Relaxed surfaces of BaK3Nb4O12 (Im-3m)

Miller indices refer to the conventional cell with roughly a = 8.1 Å. A slab's termination, or an adsorbate's site, needn't be the most stable one. Unless it was free, the lattice is the bulk crystal's, which may come from another functional.

A (211) slab (4 Ba, 12 K, 16 Nb and 48 O atoms), relaxed in r2SCAN+rVV10 with the first 24 atoms held:
80
Lattice="6.9528 0 0 0 11.3538 0 0 0 28.9323" pbc="T T F"
O 4.635 1.41 12.805
O 4.651 4.267 12.827
O 4.651 7.087 12.827
O 4.635 9.944 12.805
K 0 0 13.641
Nb 3.476 0 13.641
O 0 2.858 13.641
Ba 0 5.677 13.641
Nb 3.476 5.677 13.641
O 0 8.496 13.641
O 2.318 1.41 14.477
O 2.302 4.267 14.455
O 2.302 7.087 14.455
O 2.318 9.944 14.477
O 4.62 0 15.291
Nb 1.159 2.838 15.28
K 4.635 2.838 15.28
O 4.651 5.677 15.269
Nb 1.159 8.515 15.28
K 4.635 8.515 15.28
O 0.016 1.41 16.105
O 0 4.267 16.083
O 0 7.087 16.083
O 0.016 9.944 16.105
O 4.134 2.858 7.42
O 4.134 8.495 7.42
K 6.718 2.874 8.237
K 6.718 8.48 8.237
O 6.793 0.001 8.879
O 6.711 5.677 8.865
Nb 3.314 2.88 8.976
Nb 3.314 8.473 8.976
O 2.306 1.355 9.388
O 2.209 4.329 9.36
O 2.208 7.026 9.361
O 2.306 9.999 9.387
Nb 0.914 5.677 10.22
Nb 0.996 0 10.279
O 4.669 2.83 10.286
O 4.669 8.524 10.286
Ba 4.598 0 10.397
K 4.53 5.677 10.42
O 6.943 1.418 11.203
O 6.952 4.253 11.225
O 6.952 7.1 11.225
O 6.943 9.936 11.202
O 2.377 0 11.964
O 2.341 5.677 12.038
K 2.285 2.847 12.085
Nb 5.818 2.838 12.076
K 2.285 8.506 12.085
Nb 5.818 8.516 12.076
Ba 2.353 0 16.844
Nb 5.79 0 16.839
K 2.349 5.677 16.833
Nb 5.752 5.677 16.832
O 2.281 2.811 16.958
O 2.281 8.543 16.958
O 4.627 1.402 17.74
O 4.615 4.296 17.739
O 4.613 7.058 17.739
O 4.628 9.951 17.74
K 0.048 2.829 18.503
K 0.048 8.527 18.503
O 6.946 0 18.628
Nb 3.663 2.827 18.643
O 6.891 5.677 18.635
Nb 3.663 8.527 18.642
O 2.387 1.464 19.554
O 2.387 4.232 19.608
O 2.385 7.127 19.611
O 2.388 9.894 19.552
Nb 1.269 5.678 19.939
Nb 1.291 0.001 19.989
O 4.786 2.957 20.07
O 4.787 8.396 20.069
Ba 4.803 5.678 20.417
K 4.849 0.001 20.587
O 0.293 5.677 21.438
O 0.45 -0.001 21.535

A (211) slab (4 Ba, 12 K, 16 Nb and 48 O atoms), relaxed in r2SCAN+rVV10 with the first 30 atoms held:
80
Lattice="6.9528 0 0 0 11.3538 0 0 0 28.1184" pbc="T T F"
O 2.333 1.41 12.013
O 2.318 4.267 11.991
O 2.318 7.087 11.991
O 2.333 9.944 12.013
Nb 1.159 0 12.827
Ba 4.635 0 12.827
O 4.635 2.819 12.827
Nb 1.159 5.677 12.827
K 4.635 5.677 12.827
O 4.635 8.534 12.827
O 6.937 1.41 13.641
O 6.937 9.944 13.641
O 0 4.267 13.663
O 0 7.087 13.663
O 2.333 0 14.455
K 2.318 2.838 14.466
Nb 5.794 2.838 14.466
O 2.302 5.677 14.477
K 2.318 8.515 14.466
Nb 5.794 8.515 14.466
O 4.635 1.41 15.269
O 4.651 4.267 15.291
O 4.651 7.087 15.291
O 4.635 9.944 15.269
K 0 0 16.105
Nb 3.476 0 16.105
O 0 2.858 16.105
Ba 0 5.677 16.105
Nb 3.476 5.677 16.105
O 0 8.496 16.105
K 4.517 2.818 7.489
K 4.517 8.536 7.489
O 4.381 0 8.07
O 4.505 5.677 8.067
Nb 0.938 2.79 8.31
Nb 0.938 8.564 8.31
O 6.816 1.325 8.456
O 6.941 4.338 8.515
O 6.941 7.016 8.515
O 6.816 10.029 8.456
Nb 5.533 0 9.428
O 2.435 2.854 9.408
O 2.435 8.5 9.408
Nb 5.617 5.677 9.497
K 2.221 0 9.605
Ba 2.292 5.677 9.562
O 4.632 1.435 10.414
O 4.626 4.257 10.397
O 4.626 7.097 10.397
O 4.632 9.919 10.414
O 0.092 5.677 11.094
O 0.04 0 11.168
Nb 3.512 2.837 11.312
K 6.922 2.83 11.348
Nb 3.512 8.516 11.312
K 6.922 8.524 11.348
O 2.425 1.402 16.833
O 2.385 4.271 16.784
O 2.385 7.083 16.784
O 2.425 9.952 16.833
O 4.708 0 17.651
O 4.682 5.677 17.677
Nb 1.297 2.846 18
K 4.738 2.857 17.959
Nb 1.297 8.508 18
K 4.738 8.497 17.959
O 0.244 4.327 18.548
O 0.244 7.026 18.548
O 0.306 1.342 18.637
O 0.306 10.012 18.637
Nb 5.756 0 19.263
O 2.507 2.795 19.292
Nb 5.721 5.677 19.342
O 2.507 8.559 19.292
Ba 2.538 0 19.799
K 2.507 5.677 19.997
O 4.922 1.309 20.159
O 4.922 10.044 20.159
O 5.039 4.341 20.287
O 5.039 7.013 20.287

A (411) slab (6 Ba, 18 K, 24 Nb and 72 O atoms), relaxed in r2SCAN+rVV10 with the first 44 atoms held:
120
Lattice="11.3538 0 0 -5.6769 12.0426 0 0 0 27.1793" pbc="T T F"
O 1.41 2.021 11.685
O 4.267 2.012 11.71
O 7.087 2.012 11.71
O 9.944 2.021 11.685
Nb 2.838 3.345 12.167
Nb 8.515 3.345 12.167
O -2.858 9.366 12.167
K 0 9.366 12.167
O 2.858 9.366 12.167
Ba 5.677 9.366 12.167
O -1.41 4.679 12.624
O 1.41 4.679 12.624
O 4.267 4.67 12.65
O 7.087 4.67 12.65
K 2.838 0 13.113
O 5.677 0.018 13.12
K 8.515 0 13.113
Nb 0 6.021 13.113
Nb 5.677 6.021 13.113
O 5.677 12.025 13.107
O -1.41 7.364 13.602
O 1.41 7.364 13.602
O 4.267 7.373 13.577
O 7.087 7.373 13.577
K 0 2.676 14.06
O 2.858 2.676 14.06
Ba 5.677 2.676 14.06
O 8.496 2.676 14.06
Nb -2.838 8.697 14.06
Nb 2.838 8.697 14.06
O -4.267 10.031 14.517
O -1.41 10.022 14.542
O 1.41 10.022 14.542
O 4.267 10.031 14.517
O 5.677 5.334 14.999
O 0 5.37 15.012
K 2.838 5.352 15.006
K 8.515 5.352 15.006
Nb 0 11.374 15.006
Nb 5.677 11.374 15.006
O 1.41 0.674 15.495
O 4.267 0.683 15.469
O 7.087 0.683 15.469
O 9.944 0.674 15.495
O 2.842 3.718 7.306
O 8.52 3.72 7.306
K 5.677 10.951 8.243
O -2.747 10.818 8.431
O 2.748 10.819 8.431
Ba 0 10.903 8.355
Nb 2.87 5.005 8.5
Nb 8.482 5.006 8.5
O 4.368 6.133 8.533
O 6.981 6.133 8.523
O -1.301 6.032 8.629
O 1.296 6.03 8.622
K 2.833 1.444 9.069
K 8.521 1.444 9.068
O 5.677 1.219 9.357
O 0 1.386 9.41
Nb 0.001 7.399 9.442
Nb 5.678 7.397 9.419
O -1.368 8.696 9.606
O 1.372 8.693 9.606
O 4.309 8.699 9.678
O 7.049 8.696 9.68
Nb -2.845 10.15 10.131
Nb 2.845 10.151 10.131
K 5.676 3.903 10.218
O 2.836 4.092 10.17
O 8.514 4.093 10.17
Ba -0.001 3.923 10.256
O -4.274 11.339 10.723
O -1.389 11.317 10.733
O 1.389 11.315 10.732
O 4.273 11.339 10.724
Nb 0 0.691 11.138
O 0.001 6.673 11.141
O 5.678 6.668 11.119
Nb 5.677 0.693 11.163
K -2.828 6.79 11.317
K 2.829 6.79 11.316
Ba 0 7.905 15.875
K 5.678 7.89 15.87
O -2.837 8.047 16.04
O 2.839 8.047 16.04
Nb 2.841 1.98 16.051
Nb 8.514 1.98 16.051
O -1.408 3.36 16.432
O 1.408 3.36 16.432
O 4.258 3.362 16.435
O 7.097 3.362 16.436
K -2.824 10.783 16.915
K 2.823 10.784 16.915
Nb 0 4.557 17.035
O -0.002 10.626 16.998
O 5.675 10.61 16.985
Nb 5.677 4.555 17.088
O 4.224 6.029 17.531
O 7.131 6.029 17.533
O -1.45 6.052 17.498
O 1.452 6.052 17.499
Nb -2.862 7.307 17.738
Nb 2.864 7.307 17.738
O 2.752 1.367 17.799
O 8.602 1.367 17.799
Ba 0 1.261 18.054
K 5.677 1.235 18.18
O -1.512 8.624 18.56
O 1.512 8.628 18.553
O 4.145 8.635 18.617
O 7.207 8.638 18.61
Nb 5.676 9.714 18.647
O 0 3.84 18.723
Nb -0.001 9.742 18.683
O 5.677 3.895 18.757
K 2.867 3.855 18.921
K 8.487 3.855 18.92
O 5.678 11.107 19.75
O 0.002 11.006 19.899

A (100) slab (3 Ba, 9 K, 12 Nb and 36 O atoms), relaxed in r2SCAN+rVV10 with the first 20 atoms held:
60
Lattice="8.0284 0 0 0 8.0284 0 0 0 25.849" pbc="T T F"
O 1.994 0 11.941
O 6.035 0 11.941
O 0 1.994 11.941
Nb 2.007 2.007 11.928
O 4.014 2.021 11.914
Nb 6.021 2.007 11.928
O 2.021 4.014 11.914
O 6.008 4.014 11.914
O 0 6.035 11.941
Nb 2.007 6.021 11.928
O 4.014 6.008 11.914
Nb 6.021 6.021 11.928
Ba 0 0 13.935
K 4.014 0 13.935
O 1.994 1.994 13.935
O 6.035 1.994 13.935
K 0 4.014 13.935
K 4.014 4.014 13.935
O 1.994 6.035 13.935
O 6.035 6.035 13.935
O 2.008 0 7.774
O 6.02 0 7.774
O 0 2.008 7.774
O 4.014 2.021 7.816
O 2.021 4.014 7.816
O 6.007 4.014 7.816
O 0 6.02 7.774
O 4.014 6.007 7.816
Nb 1.991 1.991 7.959
Nb 6.038 1.991 7.959
Nb 1.991 6.038 7.959
Nb 6.038 6.038 7.959
O 2.007 2.007 9.826
O 6.022 2.007 9.826
O 2.007 6.022 9.826
O 6.022 6.022 9.826
K 0 0 9.884
K 4.014 0 9.885
K 0 4.014 9.885
Ba 4.014 4.014 9.862
O 1.993 0 15.957
O 6.036 0 15.957
O 0 1.993 15.957
O 4.014 2.038 15.962
O 2.038 4.014 15.962
O 5.991 4.014 15.962
O 0 6.036 15.957
O 4.014 5.991 15.962
Nb 2.007 2.007 16.056
Nb 6.021 2.007 16.056
Nb 2.007 6.021 16.056
Nb 6.021 6.021 16.056
O 2.062 2.062 17.915
O 5.966 2.062 17.915
O 2.062 5.966 17.915
O 5.966 5.966 17.915
K 0 0 18.039
K 4.014 0 17.987
K 0 4.014 17.987
Ba 4.014 4.014 17.961

A (310) slab (5 Ba, 15 K, 20 Nb and 60 O atoms), relaxed in r2SCAN+rVV10 with the first 36 atoms held:
100
Lattice="8.0284 0 0 -4.0142 12.694 0 0 0 28.511" pbc="T T F"
K 0 2.539 12.347
Ba 4.014 2.539 12.347
Nb -2.007 8.886 12.347
O 0 8.877 12.33
Nb 2.007 8.886 12.347
O 4.014 8.894 12.364
O 2.021 4.43 12.978
O 6.008 4.43 12.978
O -2.021 10.786 12.995
O 2.021 10.786 12.995
Nb 2.007 0 13.617
O 4.014 0.017 13.608
Nb 6.021 0 13.617
K 0 6.347 13.617
K 4.014 6.347 13.617
O 4.014 12.677 13.625
O 2.021 1.908 14.238
O 6.008 1.908 14.238
O -2.021 8.264 14.256
O 2.021 8.264 14.256
O 0 3.817 14.903
Nb 2.007 3.808 14.886
O 4.014 3.8 14.869
Nb 6.021 3.808 14.886
K 0 10.155 14.886
Ba 4.014 10.155 14.886
O 1.994 5.708 15.533
O 6.035 5.708 15.533
O -2.021 12.046 15.516
O 2.021 12.046 15.516
O 4.014 7.633 16.147
K 0 1.269 16.155
K 4.014 1.269 16.155
Nb -2.007 7.616 16.155
O 0 7.599 16.164
Nb 2.007 7.616 16.155
O -1.265 9.303 7.617
O 1.301 9.325 7.606
O 2.024 2.184 7.951
O 4.004 10.097 8.233
K 3.954 4.036 8.425
K 0.059 3.906 8.453
Nb 2.181 10.411 8.647
Nb -2.191 10.353 8.662
O 1.779 12.254 8.784
O -1.736 12.135 8.959
O 1.946 5.7 9.226
O 6.085 5.725 9.213
Nb 2.066 1.427 9.541
Ba 0.013 7.574 9.484
O -0.052 1.202 9.62
K 4.002 7.492 9.709
O 4.074 1.429 9.751
Nb 6.063 1.257 9.898
O 6.083 3.133 10.273
O -1.992 9.549 10.338
O 1.97 9.654 10.343
O 1.968 3.151 10.485
Nb 1.99 5.107 11.001
Nb 6.034 5.15 10.991
O 4.021 5.037 11.052
O -0.004 5.124 11.096
K -0.062 11.496 11.164
K 4.099 11.525 11.216
O 6.033 0.595 11.623
O -2.005 7.036 11.636
O 2.004 7.064 11.613
O 2.03 0.597 11.745
O 1.98 3.249 16.785
O 6.014 3.158 16.816
O -2.021 9.515 16.809
O 2.013 9.485 16.809
Ba 0.089 5.016 17.414
K 3.948 5.02 17.386
O 4.007 11.409 17.418
O 0.005 11.454 17.442
Nb 1.994 11.341 17.51
Nb -2.02 11.403 17.483
O 2.039 0.657 18.066
O -2.031 6.959 18.126
O 6.004 0.602 18.193
O 2.013 6.992 18.165
Nb 5.997 2.481 18.54
O -0.08 2.461 18.841
O 4.088 2.396 18.924
K 0.041 8.907 18.855
K 3.982 8.989 18.911
Nb 1.973 2.459 19.007
O 5.996 4.338 19.323
O -1.952 10.872 19.303
O 1.955 10.865 19.303
O 1.959 4.374 19.504
Nb 6.015 6.109 19.786
Nb 2.085 6.378 19.956
Ba -0.102 12.511 19.97
K 4.056 12.524 19.994
O -0.143 6.303 20.061
O 4.099 6.363 20.143
O 2.01 1.619 20.584
O 1.899 7.769 21.005
